Relaxed surfaces of GaTe (P63/mmc)

Miller indices refer to the conventional cell with roughly a = 4.1 Å, c = 16.8 Å. A slab's termination, or an adsorbate's site, needn't be the most stable one. Unless it was free, the lattice is the bulk crystal's, which may come from another functional.

A (0001) slab (4 Ga and 4 Te atoms), relaxed in r2SCAN+rVV10:
8
Lattice="4.068 0 0 -2.034 3.523 0 0 0 27.6978" pbc="T T F"
Te 0 2.349 7.132
Ga 2.034 1.174 8.388
Ga 2.034 1.174 10.815
Te 0 2.349 12.075
Te 2.034 1.174 15.623
Ga 0 2.349 16.883
Ga 0 2.349 19.31
Te 2.034 1.174 20.566
